Relaxed structures: NaTaO3/AgTa0.5Nb0.5O3 on SrTiO3(001)

Each layer is strained to the substrate's lattice, and an alloy is one ordered cell. In a superlattice, the layers' middles were held while the interfaces relaxed.

Bulk AgTa0.5Nb0.5O3, strained in its (001) plane, started from a⁻a⁻c⁻ tilts (AgTa0.5Nb0.5O3), relaxed in r2SCAN:
{"group": "P-1", "cell": {"a": 5.515, "b": 5.516, "c": 5.524, "alpha": 60.84, "beta": 60.84, "gamma": 60.11}, "sites": [["Ag", "2i", 0.2527, 0.2476, 0.2497], ["Nb", "1h", 0.5, 0.5, 0.5], ["O", "2i", 0.1861, 0.7614, 0.7384], ["O", "2i", 0.2612, 0.6865, 0.2382], ["O", "2i", 0.3022, 0.1973, 0.7502], ["Ta", "1a", 0, 0, 0]]}

A superlattice of the two layers (11 Ag, 13 Na, 5 Nb, 72 O and 19 Ta atoms), relaxed in r2SCAN:
120
Lattice="5.524 0 0 0 5.524 0 -0.0048 0 46.9309" pbc="T T T"
Ta 5.517 0.062 0.005
Ta 2.767 2.824 0.004
O 3.921 1.15 0.207
O 4.365 3.912 0.207
O 0.306 0.048 1.974
Ag 0 2.716 1.971
O 2.456 2.812 1.976
Ag 2.754 5.485 1.971
O 3.938 1.18 3.738
O 4.345 3.939 3.74
Ta 2.751 2.754 3.949
Nb 5.519 5.513 3.947
O 1.17 1.588 4.158
O 1.592 4.351 4.159
Ag 2.763 0.048 5.922
O 3.04 2.708 5.918
Ag 5.517 2.807 5.921
O 5.243 5.47 5.923
O 1.161 1.596 7.698
O 1.596 4.359 7.699
Ta 5.522 0 7.895
Nb 2.76 2.762 7.895
O 3.925 1.165 8.091
O 4.36 3.928 8.092
O 0.271 0.052 9.866
Ag -0.001 2.714 9.869
O 2.487 2.814 9.87
Ag 2.759 5.476 9.868
O 3.922 1.166 11.645
O 4.357 3.927 11.646
Nb 5.521 0 11.842
Ta 2.759 2.762 11.842
O 1.162 1.597 12.038
O 1.597 4.358 12.039
Ag 2.76 0.048 13.816
O 3.032 2.71 13.814
Ag 5.52 2.81 13.815
O 5.248 5.472 13.818
O 1.161 1.59 15.575
O 1.59 4.353 15.598
Nb 2.752 2.752 15.786
Ta 5.518 5.517 15.793
O 3.929 1.17 15.985
O 4.346 3.935 15.998
O 0.283 0.073 17.761
Ag 0.015 2.725 17.76
O 2.463 2.777 17.765
Ag 2.744 5.489 17.763
O 4.369 3.905 19.494
O 3.904 1.132 19.562
Nb 5.5 0.085 19.741
Ta 2.773 2.851 19.728
O 1.205 1.54 19.997
O 1.596 4.335 19.964
Na 2.74 0.135 21.678
O 3.091 2.723 21.689
Ag 0.017 2.838 21.703
O 5.189 5.426 21.693
O 1.199 1.57 23.398
O 1.608 4.368 23.433
Ta 2.763 2.734 23.647
Ta 0.009 5.479 23.648
O 3.966 1.206 23.888
O 4.322 3.976 23.953
O 0.362 0.086 25.589
Na 5.502 2.613 25.592
O 2.391 2.808 25.586
Na 2.782 5.394 25.577
O 3.955 1.194 27.267
O 4.322 3.958 27.257
Ta 2.76 2.754 27.528
Ta -0.003 5.518 27.53
O 1.196 1.556 27.803
O 1.557 4.317 27.787
Na 2.735 0.112 29.467
O 3.134 2.699 29.47
Na 0.019 2.875 29.47
O 5.144 5.454 29.47
O 1.2 1.556 31.14
O 1.553 4.318 31.14
Ta 5.519 0 31.411
Ta 2.757 2.762 31.411
O 3.962 1.206 31.681
O 4.315 3.968 31.681
O 0.374 0.065 33.351
Na 5.496 2.646 33.351
O 2.378 2.827 33.351
Na 2.78 5.408 33.351
O 3.962 1.206 35.02
O 4.315 3.968 35.02
Ta 5.519 0 35.291
Ta 2.757 2.762 35.291
O 1.2 1.556 35.562
O 1.553 4.318 35.562
Na 2.734 0.116 37.231
O 3.136 2.697 37.231
Na 0.018 2.878 37.231
O 5.14 5.459 37.231
O 1.198 1.558 38.902
O 1.554 4.32 38.902
Ta 5.519 0.001 39.171
Ta 2.758 2.763 39.171
O 3.96 1.205 39.441
O 4.316 3.967 39.441
O 0.368 0.067 41.112
Na 5.498 2.653 41.114
O 2.384 2.829 41.113
Na 2.778 5.415 41.114
O 3.954 1.203 42.791
O 4.323 3.965 42.791
Ta -0.004 0.012 43.053
Ta 2.756 2.774 43.054
O 1.188 1.572 43.317
O 1.564 4.334 43.317
Na 2.736 0.156 44.997
O 3.115 2.691 44.997
Na 0.016 2.917 44.998
O 5.161 5.453 44.996
O 1.198 1.546 46.656
O 1.555 4.308 46.655
